Relaxed crystal structures

PtAuSn2 (P-3m1), relaxed in r2SCAN+rVV10:
{"group": "P-3m1", "cell": {"a": 4.209, "c": 5.52}, "sites": [["Au", "1a", 0, 0, 0], ["Pt", "1b", 0, 0, 0.5], ["Sn", "2d", "1/3", "2/3", 0.2703]]}

Sn2SbTe (R-3m), relaxed in r2SCAN+rVV10:
{"group": "R-3m", "cell": {"a": 4.237, "c": 47.815}, "sites": [["Sn", "6c", 0, 0, 0.3105], ["Sb", "6c", 0, 0, 0.0553], ["Sn", "6c", 0, 0, 0.4336], ["Te", "6c", 0, 0, 0.1988]]}

Sn2SbTe (R3m), relaxed in r2SCAN+rVV10:
{"group": "R3m", "cell": {"a": 4.28, "c": 46.747}, "sites": [["Sb", "3a", 0, 0, 0], ["Sn", "3a", 0, 0, 0.3644], ["Sn", "3a", 0, 0, 0.7455], ["Sb", "3a", 0, 0, 0.1124], ["Sn", "3a", 0, 0, 0.4894], ["Te", "3a", 0, 0, 0.8597], ["Sn", "3a", 0, 0, 0.2419], ["Te", "3a", 0, 0, 0.6101]]}

Sn2SbTe (R3m), relaxed in r2SCAN+rVV10:
{"group": "R3m", "cell": {"a": 4.422, "c": 46.636}, "sites": [["Sb", "3a", 0, 0, 0], ["Sn", "3a", 0, 0, 0.6939], ["Sn", "3a", 0, 0, 0.7546], ["Sb", "3a", 0, 0, 0.4496], ["Sn", "3a", 0, 0, 0.1621], ["Te", "3a", 0, 0, 0.8619], ["Sn", "3a", 0, 0, 0.5774], ["Te", "3a", 0, 0, 0.2772]]}

Sn2AsTe (R-3m), relaxed in r2SCAN+rVV10:
{"group": "R-3m", "cell": {"a": 4.095, "c": 46.829}, "sites": [["Sn", "6c", 0, 0, 0.3088], ["As", "6c", 0, 0, 0.054], ["Sn", "6c", 0, 0, 0.43], ["Te", "6c", 0, 0, 0.2004]]}

SnGeSbTe (R-3m), relaxed in r2SCAN+rVV10:
{"group": "R-3m", "cell": {"a": 4.102, "c": 47.061}, "sites": [["Ge", "6c", 0, 0, 0.313], ["Sb", "6c", 0, 0, 0.0496], ["Sn", "6c", 0, 0, 0.4302], ["Te", "6c", 0, 0, 0.2004]]}

Sn2SbTe (R-3m), relaxed in r2SCAN+rVV10:
{"group": "R-3m", "cell": {"a": 8.504, "c": 47.393}, "sites": [["Sn", "6c", 0, 0, 0.3096], ["Sn", "18h", 0.498, 0.502, 0.311], ["Te", "6c", 0, 0, 0.056], ["Sb", "18h", 0.5005, 0.4995, 0.0559], ["Sn", "6c", 0, 0, 0.4337], ["Sn", "18h", 0.4911, 0.5089, 0.4371], ["Sb", "6c", 0, 0, 0.1934], ["Te", "18h", 0.5001, 0.4999, 0.1983]]}

PtSn2Te (P-3m1), relaxed in r2SCAN+rVV10:
{"group": "P-3m1", "cell": {"a": 4.515, "c": 11.735}, "sites": [["Pt", "2d", "1/3", "2/3", 0.15], ["Sn", "2d", "1/3", "2/3", 0.9194], ["Sn", "2c", 0, 0, 0.2551], ["Te", "2d", "1/3", "2/3", 0.3994]]}

IrSn2Te (P-3m1), relaxed in r2SCAN+rVV10:
{"group": "P-3m1", "cell": {"a": 4.399, "c": 11.868}, "sites": [["Ir", "2d", "1/3", "2/3", 0.1578], ["Sn", "2d", "1/3", "2/3", 0.926], ["Sn", "2c", 0, 0, 0.2421], ["Te", "2d", "1/3", "2/3", 0.3949]]}

Sn2AsTe (R3m), relaxed in r2SCAN+rVV10:
{"group": "R3m", "cell": {"a": 4.125, "c": 46.247}, "sites": [["As", "3a", 0, 0, 0], ["Sn", "3a", 0, 0, 0.3603], ["Sn", "3a", 0, 0, 0.7453], ["As", "3a", 0, 0, 0.1089], ["Sn", "3a", 0, 0, 0.4834], ["Te", "3a", 0, 0, 0.8555], ["Sn", "3a", 0, 0, 0.2398], ["Te", "3a", 0, 0, 0.6094]]}

Sn2AsTe (R3m), relaxed in r2SCAN+rVV10:
{"group": "R3m", "cell": {"a": 4.235, "c": 46.803}, "sites": [["As", "3a", 0, 0, 0], ["Sn", "3a", 0, 0, 0.6903], ["Sn", "3a", 0, 0, 0.7512], ["As", "3a", 0, 0, 0.4426], ["Sn", "3a", 0, 0, 0.154], ["Te", "3a", 0, 0, 0.8557], ["Sn", "3a", 0, 0, 0.576], ["Te", "3a", 0, 0, 0.2774]]}

Sn2SbAs (R-3m), relaxed in r2SCAN+rVV10:
{"group": "R-3m", "cell": {"a": 4.144, "c": 43.01}, "sites": [["Sn", "6c", 0, 0, 0.3093], ["Sb", "6c", 0, 0, 0.0629], ["Sn", "6c", 0, 0, 0.4463], ["As", "6c", 0, 0, 0.1898]]}

Sn2AsTe (R-3m), relaxed in r2SCAN+rVV10:
{"group": "R-3m", "cell": {"a": 8.233, "c": 46.504}, "sites": [["Sn", "6c", 0, 0, 0.3064], ["Sn", "18h", 0.4909, 0.5091, 0.3097], ["Te", "6c", 0, 0, 0.0563], ["As", "18h", 0.4994, 0.5006, 0.0553], ["Sn", "6c", 0, 0, 0.432], ["Sn", "18h", 0.4884, 0.5116, 0.4354], ["As", "6c", 0, 0, 0.1988], ["Te", "18h", 0.5, 0.5, 0.1982]]}

Sn2AsTe (P2/m), relaxed in r2SCAN+rVV10:
{"group": "P2/m", "cell": {"a": 7.216, "b": 4.105, "c": 15.615, "beta": 97.44}, "sites": [["Sn", "2m", 0.6723, 0, 0.079], ["Sn", "2n", 0.2087, 0.5, 0.0672], ["Te", "2m", 0.0498, 0, 0.1721], ["As", "2n", 0.5434, 0.5, 0.1692], ["Sn", "2m", 0.4571, 0, 0.3122], ["Sn", "2n", 0.9203, 0.5, 0.3257], ["As", "2m", 0.7921, 0, 0.4105], ["Te", "2n", 0.2974, 0.5, 0.4143]]}

Sn2AsTe (R-3m), relaxed in r2SCAN+rVV10:
{"group": "R-3m", "cell": {"a": 4.156, "c": 46.179}, "sites": [["Sn", "6c", 0, 0, 0.3095], ["Te", "6c", 0, 0, 0.0602], ["Sn", "6c", 0, 0, 0.4482], ["As", "6c", 0, 0, 0.1924]]}
